Relaxed structures: amorphous Ge35Sb26Se39

A learned potential made each cell by melting and quenching, and DFT then relaxed it at 0 K.

A cell of the glass, with its volume free (Ge35Sb26Se39), relaxed in r2SCAN+rVV10:
100
Lattice="14.0414 0 0 0 14.0414 0 0 0 14.0414" pbc="T T T"
Se 3.837 10.648 0.043
Ge 11.067 13.086 0.14
Ge 7.983 11.589 0.214
Ge 5.553 12.292 0.258
Sb 1.726 2.959 0.668
Se 7.764 6.481 0.773
Ge 1.763 6.714 0.758
Ge 4.262 0.288 1.013
Se 12.664 5.278 0.959
Se 4.082 7.136 1.122
Ge 9.051 4.539 1.248
Ge 11.098 9.173 1.291
Se 1.969 13.764 1.532
Sb 13.58 10.245 1.55
Ge 10.063 11.357 1.633
Sb 11.975 0.883 1.79
Ge 4.449 9.506 2.189
Se 7.828 2.803 2.333
Ge 10.936 5.334 2.593
Ge 0.277 5.873 2.615
Ge 4.885 5.535 2.815
Se 8.279 13.469 2.825
Se 4.682 1.355 3.146
Se 7.726 9.206 3.136
Ge 11.163 7.671 3.267
Se 2.277 9.591 3.399
Sb 12.045 11.958 3.428
Ge 9.77 1.435 3.488
Se 0.702 2.057 3.828
Ge 6.447 7.268 3.881
Se 4.934 11.877 3.915
Se 13.452 7.633 4.004
Ge 6.28 13.838 4.061
Ge 13.879 4.161 4.395
Se 11.454 3.997 4.501
Sb 6.6 3.68 4.623
Se 3.213 5.712 4.566
Se 8.027 5.822 5.026
Ge 6.686 10.505 4.951
Se 0.984 12.912 5.22
Sb 2.755 8.139 5.463
Sb 9.923 8.308 5.512
Ge 11.413 10.52 5.597
Se 5.385 8.475 5.812
Ge 0.451 1.06 6.033
Se 8.185 2.511 6.306
Sb 7.156 0.122 6.605
Se 0.401 4.714 6.639
Se 9.764 12.06 6.564
Se 12.168 1.004 6.709
Sb 2.261 2.865 6.96
Se 3.306 11.08 7.107
Ge 8.071 10.35 7.205
Ge 1.038 11.811 7.372
Ge 12.98 10.405 7.544
Se 4.797 0.672 7.551
Sb 11.333 6.862 7.566
Se 13.593 8.123 7.923
Se 5.207 4.245 8.402
Sb 7.085 7.071 8.639
Se 6.834 11.751 8.823
Ge 12.569 13.895 8.801
Se 0.914 13.574 9.022
Sb 8.992 4.351 9.127
Se 3.087 7.26 9.143
Se 9.316 0.608 9.186
Sb 11.851 3.678 9.153
Ge 4.542 11.027 9.189
Sb 11.349 11.575 9.322
Ge 5.502 2.061 9.393
Sb 9.595 8.442 9.375
Ge 5.073 8.63 9.747
Sb 1.576 3.082 9.76
Ge 3.56 5 9.991
Ge 7.874 2.196 10.281
Se 1.217 10.199 10.508
Sb 11.386 1.297 10.732
Ge 3.527 1.449 10.802
Ge 9.869 6.176 10.94
Sb 0.378 7.758 11.029
Se 12.186 5.355 11.134
Sb 3.411 12.735 11.079
Se 6.938 6.173 11.152
Ge 13.095 10.982 11.286
Se 12.071 8.808 11.63
Se 5.843 13.038 12.004
Sb 8.236 9.736 12.237
Ge 4.184 5.658 12.341
Sb 5.7 8.249 12.356
Sb 9.164 13.189 12.37
Sb 7.838 1.665 12.965
Se 1.69 5.036 13.044
Se 9.743 3.505 13.243
Sb 0.946 13.819 13.166
Ge 3.798 2.017 13.252
Se 5.358 3.827 13.45
Sb 9.756 7.614 13.446
Sb 13.284 2.087 13.519
Se 1.259 8.599 13.477
Ge 13.143 11.968 13.548

A cell of the glass, with its volume free (Ge35Sb26Se39), relaxed in r2SCAN+rVV10:
100
Lattice="14.203 0 0 0 14.203 0 0 0 14.203" pbc="T T T"
Se 9.606 4.97 0.042
Sb 6.734 4.219 0.126
Se 13.168 0.019 0.205
Ge 2.017 11.923 0.199
Ge 7.456 10.185 0.296
Sb 10.683 2.619 0.391
Ge 9.681 8.921 0.399
Sb 10.811 13.086 0.678
Sb 4.918 9.337 1.032
Se 1.031 9.848 0.952
Se 11.513 10.547 1.122
Se 7.709 12.462 1.064
Ge 12.132 7.029 1.415
Se 7.48 2.196 1.567
Sb 5.063 1.108 1.749
Se 13.57 5.013 2.099
Sb 4.438 5.366 2.12
Ge 9.679 6.751 2.095
Se 2.418 13.208 2.206
Ge 0.225 0.356 2.439
Ge 11.816 3.405 2.712
Se 6.636 6.582 2.837
Sb 2.566 7.499 2.879
Se 13.242 8.366 3.213
Se 4.697 10.854 3.392
Ge 1.146 11.324 3.551
Se 13.371 12.741 3.66
Se 10.167 4.516 4.048
Sb 7.527 9.776 4.072
Se 13.012 2.016 4.223
Ge 13.547 6.26 4.227
Se 9.999 8.77 4.304
Se 9.02 0.714 4.392
Se 4.678 3.958 4.357
Sb 6.621 13.895 4.465
Sb 2.18 3.402 4.613
Ge 4.059 8.865 4.611
Se 1.603 6.216 5.068
Sb 6.28 7.491 5.298
Ge 11.6 5.582 5.67
Sb 2.823 0.661 6.116
Sb 7.542 11.747 6.188
Ge 11.854 2.097 6.334
Se 11.831 11.281 6.342
Se 1.48 11.416 6.29
Ge 9.395 1.771 6.484
Sb 10.26 7.673 6.64
Ge 3.2 9.841 6.714
Sb 12.868 8.984 6.827
Sb 5.602 0.78 6.951
Se 2.177 2.986 7.161
Sb 8.368 4.152 7.245
Sb 5.503 3.658 7.308
Se 13.023 0.345 7.399
Se 12.479 4.172 7.365
Ge 5.277 11.026 7.481
Se 9.135 0.124 8.201
Se 2.931 6.102 8.176
Sb 1.933 13.27 8.456
Se 6.225 9.081 8.552
Ge 2.429 8.421 8.662
Ge 11.323 11.541 8.677
Se 9.152 10.582 9.123
Se 12.581 9.254 9.425
Sb 4.701 12.877 9.393
Ge 12.888 1.277 9.728
Ge 9.322 3.755 9.722
Ge 10.346 1.451 9.839
Sb 4.644 2.91 10.04
Se 10.465 5.877 10.05
Se 14.071 5.611 10.056
Ge 4.389 8.891 10.078
Ge 3.523 5.305 10.355
Ge 0.645 8.771 10.476
Sb 1.804 1.497 10.583
Sb 12.678 12.892 10.62
Se 1.52 11.163 10.734
Se 7.301 6.394 10.911
Ge 3.93 11.018 11.196
Ge 5.045 6.929 11.329
Sb 7.19 3.845 11.364
Ge 9.288 10.783 11.485
Ge 12.278 5.687 11.644
Se 9.226 0.688 11.846
Ge 1.478 5.178 11.761
Se 7.027 10.462 12.128
Ge 5.511 0.855 12.166
Ge 10.508 12.888 12.2
Se 3.153 14.177 12.244
Se 10.235 8.72 12.281
Sb 12.432 3.111 12.353
Ge 0.182 12.502 12.772
Sb 0.972 2.878 13.01
Ge 13.104 7.529 13.302
Se 1.219 6.865 13.483
Se 4.65 7.033 13.622
Ge 13.387 10.104 13.561
Ge 4.261 11.415 13.644
Se 4.527 2.664 13.768
Ge 5.716 13.403 14.137

A cell of the glass, with its volume free (Ge35Sb26Se39), relaxed in r2SCAN+rVV10:
100
Lattice="14.1346 0 0 0 14.1346 0 0 0 14.1346" pbc="T T T"
Ge 12.598 0.503 0.142
Se 5.769 13.921 0.242
Ge 5.812 7.475 0.256
Sb 8.304 0.297 0.477
Ge 13.965 4.556 0.688
Se 2 12.811 0.726
Se 1.678 3.022 0.979
Sb 9.091 11.701 0.969
Ge 11.716 12.408 0.954
Se 0.295 6.871 1.128
Se 9.374 4.418 1.154
Se 8.022 8.079 1.179
Ge 2.733 10.559 1.206
Se 5.159 10.566 1.549
Ge 13.94 1.754 1.857
Se 4.227 6.58 2.178
Sb 10.959 8.624 2.199
Ge 4.238 2.078 2.493
Ge 8.235 6.066 2.549
Se 12.733 3.703 2.593
Se 6.58 3.008 2.821
Ge 4.569 8.885 3.151
Se 10.454 0.58 3.373
Ge 2.067 9.385 3.488
Se 0.56 0.379 3.637
Sb 13.405 9.651 3.569
Ge 6.651 13.701 3.569
Sb 9.486 10.591 3.726
Sb 11.751 12.407 3.652
Ge 5.97 5.404 3.798
Sb 1.782 6.601 3.765
Se 10.273 6.642 3.807
Se 4.305 14.118 3.815
Se 3.245 3.493 4.336
Se 6.295 8.39 4.755
Sb 7.088 2.029 5.242
Sb 11.117 2.249 5.28
Sb 13.116 7.316 5.347
Se 6.696 12.017 5.346
Ge 13.778 1.577 5.515
Ge 2.956 10.586 5.64
Ge 13.69 11.622 5.651
Ge 10.968 9.053 5.893
Ge 4.759 3.079 6.103
Sb 8.448 4.521 6.233
Se 2.969 6.786 6.276
Ge 4.492 8.777 6.325
Sb 0.667 3.821 6.647
Se 12.413 4.795 6.677
Sb 9.703 12.27 6.745
Sb 4.566 12.594 6.661
Sb 5.805 5.335 7.102
Se 0.231 13.906 7.125
Ge 0.893 7.868 7.21
Ge 10.623 0.63 7.37
Se 9.368 7.837 7.351
Se 11.957 10.964 7.38
Se 1.434 10.239 7.518
Se 3.569 1.896 7.797
Se 7.135 0.646 8.277
Sb 6 8.504 8.462
Ge 12.741 0.749 8.596
Ge 8.652 3.997 8.893
Ge 9.194 1.627 9.071
Sb 5.729 11.316 9.072
Sb 13.626 3.179 9.223
Ge 5.382 1.969 9.326
Se 0.608 6.809 9.339
Ge 9.506 9.08 9.365
Sb 8.616 11.633 9.371
Ge 2.917 5.87 9.828
Sb 6.168 4.49 9.855
Se 10.521 5.05 9.974
Se 3.938 8.235 10.071
Se 11.736 9.025 10.173
Se 12.269 13.5 10.565
Se 4.618 0.447 10.979
Se 8.047 7.822 10.976
Ge 10.278 0.863 11.242
Se 2.133 11.018 11.387
Sb 1.12 2.336 11.536
Ge 9.476 6.097 11.837
Se 6.412 10.838 12.132
Ge 13.94 0.142 12.24
Se 7.629 2.472 12.284
Sb 13.109 4.142 12.284
Se 2.499 5.591 12.265
Ge 5.06 8.806 12.333
Se 8.992 13.284 12.295
Ge 11.044 9.412 12.458
Sb 0.834 7.55 12.701
Ge 0.731 12.122 12.914
Sb 5.118 1.918 13.066
Ge 2.751 9.431 13.092
Ge 8.435 9.696 13.122
Sb 11.041 2.42 13.301
Ge 8.084 4.618 13.317
Se 11.109 7.044 13.282
Se 5.846 5.175 13.629
Sb 13.138 10.385 14.05

A cell of the glass, with its volume free (Ge35Sb26Se39), relaxed in r2SCAN+rVV10:
100
Lattice="13.9763 0 0 0 13.9763 0 0 0 13.9763" pbc="T T T"
Ge 12.844 7.71 0.012
Ge 5.445 6.87 0.057
Ge 5.526 0.645 0.245
Sb 0.761 5.669 0.385
Se 12.812 13.836 0.414
Ge 6.947 8.727 0.682
Se 1.024 10.597 0.722
Se 7.257 13.059 0.844
Sb 2.971 0.041 1.002
Ge 9.108 5.53 1.039
Se 3.406 7.542 1.158
Se 10.272 11.228 1.692
Sb 6.418 2.568 1.897
Se 8.636 7.675 2.008
Sb 11.809 9.165 2.3
Se 6.111 10.238 2.288
Sb 11.119 0.431 2.371
Ge 2.645 11.355 2.391
Sb 4.023 3.96 2.615
Sb 12.265 3.057 2.742
Ge 4.003 9.279 2.746
Sb 9.672 4.263 3.356
Se 1.434 1.77 3.521
Se 5.782 5.65 3.543
Se 5.348 13.639 3.741
Sb 11.647 6.324 3.804
Se 1.322 5.365 4.043
Sb 1.076 7.927 4.251
Ge 12.889 10.887 4.254
Ge 12.377 13.311 4.454
Se 1.371 11.428 4.611
Se 8.957 0.736 4.778
Sb 7.599 12.537 4.751
Ge 3.58 8.431 5.014
Sb 3.587 2.455 5.058
Ge 0.205 0.845 5.317
Se 8.234 8.086 5.388
Se 12.35 2.546 5.71
Ge 10.592 7.791 5.797
Sb 4.921 6.318 5.913
Se 6.262 3.063 6.015
Sb 4.027 13.283 5.98
Sb 12.973 5.199 6.188
Ge 3.289 10.598 6.222
Ge 10.681 13.672 6.244
Sb 2.522 4.848 6.336
Ge 11.744 9.977 6.401
Ge 8.359 4.65 6.579
Se 13.967 8.025 6.621
Se 9.738 11.449 6.603
Ge 1.456 0.199 7.45
Sb 6.544 13.243 7.434
Se 10.804 6.025 7.493
Ge 7.593 7.977 7.654
Se 5.73 9.446 7.826
Ge 11.606 1.388 8.049
Ge 6.795 1.977 8.042
Se 9.114 2.726 8.073
Se 7.115 5.8 8.515
Se 13.376 13.571 8.52
Sb 2.014 10.929 8.623
Ge 12.845 10.475 8.731
Ge 0.704 6.887 8.895
Se 9.246 8.767 9.108
Ge 1.618 2.192 9.182
Se 13.55 3.524 9.38
Se 2.618 8.44 9.407
Sb 6.893 11.156 9.477
Se 3.501 3.924 9.6
Se 12.692 8.13 9.923
Se 10.953 11.583 9.882
Ge 4.297 11.67 10.083
Se 4.116 0.084 10.217
Sb 6.039 3.281 10.38
Se 10.986 1.056 10.869
Sb 10.891 5.392 10.908
Sb 8.584 7.065 10.951
Se 7.826 13.709 11.139
Sb 9.209 2.995 11.176
Ge 1.109 1.083 11.4
Se 0.722 12.702 11.45
Ge 12.953 2.342 11.473
Ge 5.796 0.925 11.711
Se 4.848 7.072 11.701
Se 1.267 5.873 11.792
Ge 2.527 8.42 12.041
Ge 13.675 9.229 12.012
Ge 11.564 10.658 11.966
Ge 3.548 4.824 12.063
Se 4.058 10.823 12.353
Sb 9.92 8.801 12.826
Se 7.668 10.071 12.822
Se 2.289 2.033 13.215
Ge 2.179 12.112 13.243
Ge 8.95 13.84 13.335
Ge 11.125 5.846 13.566
Ge 11.071 12.386 13.679
Se 9.318 2.238 13.788
Sb 6.89 4.545 13.816
Sb 12.659 3.707 13.895

A cell of the glass, with its volume free (Ge35Sb26Se39), relaxed in r2SCAN+rVV10:
100
Lattice="14.1329 0 0 0 14.1329 0 0 0 14.1329" pbc="T T T"
Se 6.287 12.548 0.046
Se 13.176 13.058 0.087
Se 2.966 7.799 0.153
Sb 8.466 4.235 0.349
Sb 5.933 5.682 0.309
Sb 2.265 4.097 0.626
Se 11.086 8.025 0.848
Ge 1.596 1.53 0.876
Se 5.091 1.83 1.186
Sb 7.603 0.969 1.663
Se 2.868 12.241 1.666
Se 0.315 6.552 1.823
Sb 9.182 6.561 1.934
Se 13.708 2.145 1.997
Ge 7.036 11.498 2.096
Ge 12.823 14.103 2.202
Se 5.642 9.64 2.509
Sb 9.631 10.973 2.513
Ge 12.403 7.298 2.735
Sb 2.933 0.375 2.936
Se 10.651 0.827 2.871
Sb 5.395 3.804 3.046
Se 14.015 10.525 2.981
Se 11.08 5.359 3.306
Se 6.419 13.429 3.425
Se 7.612 2.637 3.714
Ge 3.943 10.962 3.705
Se 3.785 6.682 3.848
Ge 13.61 12.627 4.041
Ge 10.004 13.051 4.174
Ge 2.84 8.814 4.506
Ge 12.968 8.982 4.522
Se 3.452 2.996 4.668
Se 0.118 5.235 4.776
Se 1.199 14.044 4.911
Ge 2.385 5.145 4.994
Se 7.284 5.882 4.967
Sb 8.648 9.69 5.041
Ge 11.848 12.459 5.694
Sb 12.519 2.512 5.807
Ge 11.175 10.103 5.839
Sb 8.065 13.933 5.785
Ge 0.851 8.568 5.96
Se 9.98 3.222 6.084
Sb 9.729 5.899 6.128
Se 4.51 9.419 6.264
Se 7.466 11.51 6.533
Sb 4.021 13.732 6.522
Se 0.97 10.791 6.969
Ge 6.468 5.559 7.215
Ge 12.082 0.241 7.253
Se 5.977 3.212 7.402
Se 2.55 5.288 7.443
Ge 3.319 11.21 7.369
Sb 12.599 6.083 8.005
Ge 0.944 7.109 7.985
Se 11.227 9.081 7.987
Se 9.786 0.258 8.054
Se 2.506 0.915 8.234
Sb 4.483 7.098 8.331
Sb 13.493 3.383 8.36
Ge 9.124 2.668 8.481
Se 8.483 5.997 8.48
Se 5.839 13.739 8.458
Sb 13.93 13.45 9.101
Sb 9.525 11.362 9.376
Se 6.122 9.373 9.505
Ge 13.038 9.957 9.59
Ge 4.346 0.98 9.834
Ge 11.269 2.924 9.789
Ge 5.644 3.142 9.776
Sb 4.303 11.309 9.925
Ge 2.124 7.492 10.228
Se 11.972 12.095 10.43
Sb 4.323 5.302 10.632
Ge 9.263 8.855 10.577
Ge 12.389 6.59 10.654
Se 1.207 2.945 10.921
Se 7.971 12.862 10.881
Sb 1.904 10.053 10.959
Se 7.659 2.684 11.167
Ge 14.083 0.922 11.32
Ge 10.969 4.781 11.355
Se 11.677 8.771 11.438
Ge 0.425 6.563 11.826
Ge 6.015 8.712 11.845
Ge 8.533 4.871 11.858
Ge 6.442 6.3 11.882
Se 3.891 0.005 11.968
Sb 11.559 1.354 11.991
Ge 0.454 4.295 12.78
Se 8.145 9.421 12.861
Ge 8.223 11.884 12.979
Ge 1.514 14.056 12.995
Sb 3.863 9.941 13.122
Sb 4.569 3.469 13.185
Sb 12.02 3.712 13.609
Sb 0.392 8.239 13.933
Ge 1.207 11.734 13.976
Se 10.201 12.235 14.038

A cell of the glass, with its volume free (Ge35Sb26Se39), relaxed in r2SCAN+rVV10:
100
Lattice="14.1283 0 0 0 14.1283 0 0 0 14.1283" pbc="T T T"
Se 6.059 5.031 0.331
Se 9.822 8.589 0.261
Sb 4.276 1.082 0.406
Sb 8.295 12.603 0.525
Ge 6.034 8.745 0.598
Sb 11.114 0.853 0.85
Ge 8.068 10.03 1.115
Sb 13.483 12.893 1.099
Se 9.929 4.644 1.317
Se 12.714 6.714 1.784
Sb 1.9 11.355 1.774
Ge 6.746 6.778 1.89
Se 2.323 4.055 1.977
Sb 12.991 2.682 2.132
Ge 2.913 6.403 2.058
Se 4.326 9.61 2.084
Se 5.78 12.758 2.298
Ge 10.717 7.928 2.385
Se 6.386 2.58 2.523
Sb 10.3 12.833 2.77
Sb 0.721 0.629 2.889
Ge 8.951 6.233 2.865
Ge 9.624 2.135 3.202
Sb 0.105 9.538 3.329
Ge 5.025 6.169 3.488
Se 7.959 9.718 3.491
Ge 6.385 0.467 3.645
Ge 1.363 7.222 3.858
Ge 5.638 10.736 3.975
Sb 11.389 9.884 4.06
Sb 13.303 5.717 4.164
Ge 12.653 14.017 4.342
Se 2.492 12.24 4.386
Se 8.692 0.079 4.518
Ge 6.104 4.104 4.5
Se 11.77 2.245 4.557
Sb 8.783 4.455 4.893
Se 4.483 0.614 5.11
Se 5.082 7.887 5.183
Ge 1.08 10.711 5.469
Se 2.509 3.712 5.767
Ge 2.802 7.457 5.867
Sb 12.208 7.677 6.041
Ge 4.684 2.779 6.118
Ge 10.02 6.196 6.677
Ge 13.47 13.792 6.661
Se 2.166 9.385 7.111
Se 13.573 11.447 7.06
Sb 4.774 12.257 7.234
Se 1.434 0.679 7.382
Sb 6.378 5.859 7.54
Sb 6.975 -0.001 7.655
Se 9.031 2.817 7.702
Sb 2.608 5.48 7.735
Ge 14.015 6.016 7.668
Se 8.362 7.511 7.813
Se 9.371 11.126 7.836
Se 13.084 3.749 7.93
Se 11.572 0.201 8.04
Ge 5.418 2.028 8.394
Sb 10.744 4.535 8.721
Sb 5.399 10.002 9.022
Sb 2.513 13.073 8.955
Ge 4.645 7.277 9.152
Ge 11.072 12.258 9.177
Sb 7.179 3.758 9.385
Ge 7.817 10.899 9.647
Ge 13.676 7.111 9.923
Sb 1.918 3.337 10.042
Se 11.719 8.432 9.995
Ge 7.553 13.276 10.105
Sb 3.735 1.175 10.287
Ge 12.824 10.678 10.327
Se 1.709 8.133 10.417
Ge 13.519 2.549 10.921
Se 9.86 13.588 10.944
Se 13.93 13.991 10.931
Se 5.914 6.813 11.174
Ge 9.579 2.913 11.335
Sb 1.566 10.535 11.494
Se 13.554 5.394 11.562
Se 8.695 9.852 11.577
Sb 4.502 10.647 11.713
Se 8.998 5.397 11.851
Se 3.28 4.482 12.027
Se 6.197 13.566 11.982
Ge 5.784 1.889 12.278
Ge 9.878 11.716 12.617
Ge 4.701 8.184 12.697
Se 12.146 11.099 12.69
Se 11.481 3.095 12.935
Ge 11.43 5.649 13.032
Ge 0.554 14.051 13.136
Se 2.853 13.32 13.317
Se 8.178 2.001 13.389
Se 0.429 2.336 13.494
Sb 2.325 7.084 13.501
Ge 8.208 4.338 13.85
Ge 2.681 3.109 13.931
Se 1.117 9.449 13.855
